Relaxed structures: Ag(001) on WO3(001) (monoclinic tungsten trioxide structure)

The metal film is strained to fit the substrate, and the learned potential PET-MAD placed it. DFT then relaxed the substrate's upper half and the film's two nearest planes, with the rest of the film rigid.

The substrate's slab alone (96 O and 32 W atoms), relaxed in r2SCAN+rVV10:
128
Lattice="7.2767 7.4324 0 -7.2767 7.4324 0 0 0 34.8509" pbc="T T F"
O 2.495 3.862 5.516
O -1.732 7.724 5.5
O 5.544 7.724 5.5
O 2.495 11.294 5.516
O 0.349 3.53 7.195
W 2.249 3.606 7.164
O -6.833 7.631 7.166
W -1.467 7.596 7.158
O 0.443 7.631 7.166
W 5.81 7.596 7.158
O 0.349 10.962 7.195
W 2.249 11.039 7.164
O -1.263 5.604 7.262
O -4.841 9.203 7.266
O 2.436 9.203 7.266
O -1.263 13.036 7.262
O -1.581 1.956 7.661
O -5.284 5.554 7.687
O 1.993 5.554 7.687
O -3.275 7.247 7.718
O 4.001 7.247 7.718
O -1.582 9.389 7.661
O -3.218 3.915 7.767
O -3.219 11.347 7.767
W -1.361 3.893 7.898
W -5.13 7.356 7.901
W 2.147 7.356 7.901
W -1.361 11.325 7.898
O 1.942 3.378 9.484
O -1.122 7.292 9.467
O 6.154 7.292 9.467
O 1.942 10.81 9.484
O -1.061 4.09 9.584
O -5.382 7.621 9.588
O 1.895 7.621 9.588
O -1.061 11.522 9.584
O -1.064 1.935 11.239
O -3.168 3.466 11.165
W 2.243 3.537 11.184
O -4.784 5.518 11.187
O 2.492 5.518 11.187
W -1.348 7.587 11.164
W 5.929 7.587 11.164
O -3.206 7.716 11.189
O 4.07 7.716 11.189
O -1.064 9.367 11.239
O -3.168 10.898 11.165
W 2.243 10.969 11.184
O -1.672 5.664 11.728
W -4.99 7.246 11.736
W 2.287 7.247 11.736
O -5.231 9.245 11.741
O 2.046 9.245 11.741
O -1.672 13.096 11.728
W -1.389 3.876 11.767
O 0.48 4.001 11.773
O -6.862 7.172 11.783
O 0.415 7.172 11.783
W -1.389 11.308 11.767
O 0.48 11.433 11.773
O -1.644 3.509 13.427
O -4.668 7.055 13.41
O 2.609 7.055 13.41
O -1.644 10.941 13.427
O 2.61 3.924 13.506
O -1.642 7.81 13.523
O 5.634 7.81 13.523
O 2.61 11.356 13.506
O 0.487 3.488 15.146
O -1.095 5.602 15.142
O 0.487 10.92 15.146
O -1.095 13.034 15.142
W 2.353 3.607 15.172
W -1.296 7.429 15.163
W 5.981 7.429 15.163
O -6.726 7.744 15.152
O 0.55 7.744 15.151
O -4.641 9.251 15.237
O 2.636 9.251 15.237
W 2.353 11.039 15.172
O -5.249 5.548 15.685
O 2.027 5.548 15.685
O -1.524 1.892 15.768
W -1.304 3.708 15.768
O -3.144 4.028 15.768
O -3.11 7.202 15.765
O 4.167 7.202 15.765
W -4.964 7.327 15.78
W 2.312 7.327 15.78
O -1.524 9.325 15.768
W -1.304 11.14 15.769
O -3.144 11.46 15.768
O -0.922 7.216 17.339
O 6.356 7.215 17.339
O 2.014 3.412 17.351
O 2.013 10.846 17.351
O -0.976 3.983 17.451
O -5.209 7.604 17.477
O 2.066 7.604 17.476
O -0.977 11.416 17.451
W 2.295 3.623 19.038
W -1.236 7.458 19.019
W 6.04 7.458 19.018
W 2.295 11.055 19.038
O -1.424 1.828 19.216
O -3.136 3.844 19.161
O -3.074 7.21 19.187
O 4.202 7.211 19.182
O -1.424 9.261 19.216
O -3.136 11.277 19.163
O -5.122 5.487 19.32
O 2.154 5.487 19.32
O -4.726 9.274 19.626
O 2.55 9.274 19.626
O -1.149 5.615 19.699
O -1.151 13.047 19.699
O 0.566 3.491 19.767
W -1.315 3.774 19.78
W -4.904 7.36 19.781
W 2.374 7.361 19.78
O -6.794 7.561 19.779
O 0.483 7.562 19.779
O 0.565 10.924 19.767
W -1.315 11.206 19.78
O -1.622 3.542 21.421
O -4.637 7.191 21.437
O 2.641 7.192 21.435
O -1.622 10.974 21.422

The substrate's slab alone (96 O and 32 W atoms), relaxed in r2SCAN+rVV10:
128
Lattice="7.2767 7.4324 0 -7.2767 7.4324 0 0 0 34.8509" pbc="T T F"
O 2.495 3.862 5.516
O -1.732 7.724 5.5
O 5.544 7.724 5.5
O 2.495 11.294 5.516
O 0.349 3.53 7.195
W 2.249 3.606 7.164
O -6.833 7.631 7.166
W -1.467 7.596 7.158
O 0.443 7.631 7.166
W 5.81 7.596 7.158
O 0.349 10.962 7.195
W 2.249 11.039 7.164
O -1.263 5.604 7.262
O -4.841 9.203 7.266
O 2.436 9.203 7.266
O -1.263 13.036 7.262
O -1.581 1.956 7.661
O -5.284 5.554 7.687
O 1.993 5.554 7.687
O -3.275 7.247 7.718
O 4.001 7.247 7.718
O -1.582 9.389 7.661
O -3.218 3.915 7.767
O -3.219 11.347 7.767
W -1.361 3.893 7.898
W -5.13 7.356 7.901
W 2.147 7.356 7.901
W -1.361 11.325 7.898
O 1.942 3.378 9.484
O -1.122 7.292 9.467
O 6.154 7.292 9.467
O 1.942 10.81 9.484
O -1.061 4.09 9.584
O -5.382 7.621 9.588
O 1.895 7.621 9.588
O -1.061 11.522 9.584
O -1.064 1.935 11.239
O -3.168 3.466 11.165
W 2.243 3.537 11.184
O -4.784 5.518 11.187
O 2.492 5.518 11.187
W -1.348 7.587 11.164
W 5.929 7.587 11.164
O -3.206 7.716 11.189
O 4.07 7.716 11.189
O -1.064 9.367 11.239
O -3.168 10.898 11.165
W 2.243 10.969 11.184
O -1.672 5.664 11.728
W -4.99 7.246 11.736
W 2.287 7.247 11.736
O -5.231 9.245 11.741
O 2.046 9.245 11.741
O -1.672 13.096 11.728
W -1.389 3.876 11.767
O 0.48 4.001 11.773
O -6.862 7.172 11.783
O 0.415 7.172 11.783
W -1.389 11.308 11.767
O 0.48 11.433 11.773
O -1.644 3.509 13.427
O -4.668 7.055 13.41
O 2.609 7.055 13.41
O -1.644 10.941 13.427
O 2.61 3.924 13.506
O -1.642 7.81 13.523
O 5.634 7.81 13.523
O 2.61 11.356 13.506
O 0.488 3.432 15.16
W 2.36 3.556 15.167
O -1.079 5.62 15.189
W -1.319 7.62 15.197
W 5.958 7.62 15.197
O -6.724 7.692 15.15
O 0.552 7.692 15.15
O -4.637 9.2 15.204
O 2.639 9.2 15.204
O 0.488 10.864 15.16
W 2.36 10.988 15.167
O -1.079 13.052 15.189
O -1.524 1.914 15.747
W -1.272 3.897 15.747
O -5.244 5.497 15.695
O 2.032 5.497 15.695
O -3.103 7.148 15.744
O 4.174 7.148 15.744
O -1.524 9.347 15.747
W -1.272 11.329 15.747
O -3.14 3.966 15.768
W -4.961 7.276 15.769
W 2.316 7.276 15.769
O -3.14 11.398 15.768
O 2.029 3.342 17.349
O -0.926 7.241 17.345
O 6.35 7.241 17.345
O 2.029 10.774 17.349
O -0.972 4.06 17.448
O -0.972 11.492 17.448
O -5.185 7.573 17.466
O 2.091 7.573 17.466
W 2.331 3.537 19.035
W -1.175 7.514 19.031
W 6.101 7.514 19.031
W 2.331 10.969 19.035
O -1.021 1.882 19.237
O -3.087 3.521 19.162
O -3.031 7.621 19.218
O 4.246 7.621 19.218
O -1.021 9.314 19.237
O -3.087 10.953 19.162
O -4.724 5.477 19.276
O 2.552 5.477 19.276
O 0.621 3.906 19.738
O -1.466 5.665 19.672
O -5.043 9.262 19.67
O 2.234 9.262 19.67
O 0.621 11.338 19.738
O -1.466 13.097 19.672
W -1.279 3.833 19.767
O -6.749 7.236 19.767
O 0.527 7.236 19.767
W -4.838 7.266 19.776
W 2.439 7.266 19.776
W -1.279 11.265 19.767
O -1.527 3.564 21.413
O -4.573 7.142 21.435
O 2.704 7.142 21.435
O -1.527 10.996 21.413

The strained film alone (52 Ag atoms), relaxed in r2SCAN+rVV10:
52
Lattice="7.2767 7.4324 0 -7.2767 7.4324 0 0 0 34.8509" pbc="T T F"
Ag -0.165 2.538 23.651
Ag 2.633 3.11 23.651
Ag -3.524 4.825 23.651
Ag -0.725 5.397 23.651
Ag 2.074 5.969 23.651
Ag 4.872 6.54 23.651
Ag -6.882 7.112 23.651
Ag -4.084 7.684 23.651
Ag -1.285 8.256 23.651
Ag 1.514 8.827 23.651
Ag 4.313 9.399 23.651
Ag -1.845 11.114 23.651
Ag 0.954 11.686 23.651
Ag -1.844 3.681 25.681
Ag 0.955 4.253 25.681
Ag 3.754 4.824 25.681
Ag -5.202 5.968 25.681
Ag -2.403 6.539 25.681
Ag 0.395 7.111 25.681
Ag 3.194 7.683 25.681
Ag 5.993 8.255 25.681
Ag -5.762 8.826 25.681
Ag -2.963 9.398 25.681
Ag -0.164 9.97 25.681
Ag 2.634 10.542 25.681
Ag -0.724 12.828 25.681
Ag -0.164 2.537 27.764
Ag 2.634 3.109 27.764
Ag -3.523 4.824 27.764
Ag -0.724 5.396 27.764
Ag 2.075 5.968 27.764
Ag 4.873 6.54 27.764
Ag -6.881 7.111 27.764
Ag -4.082 7.683 27.764
Ag -1.284 8.255 27.764
Ag 1.515 8.826 27.764
Ag 4.314 9.398 27.764
Ag -1.843 11.113 27.764
Ag 0.955 11.685 27.764
Ag -1.843 3.681 29.801
Ag 0.955 4.253 29.801
Ag 3.754 4.824 29.801
Ag -5.202 5.968 29.801
Ag -2.403 6.539 29.801
Ag 0.396 7.111 29.801
Ag 3.194 7.683 29.801
Ag 5.993 8.255 29.801
Ag -5.762 8.826 29.801
Ag -2.963 9.398 29.801
Ag -0.164 9.97 29.801
Ag 2.635 10.542 29.801
Ag -0.724 12.828 29.801
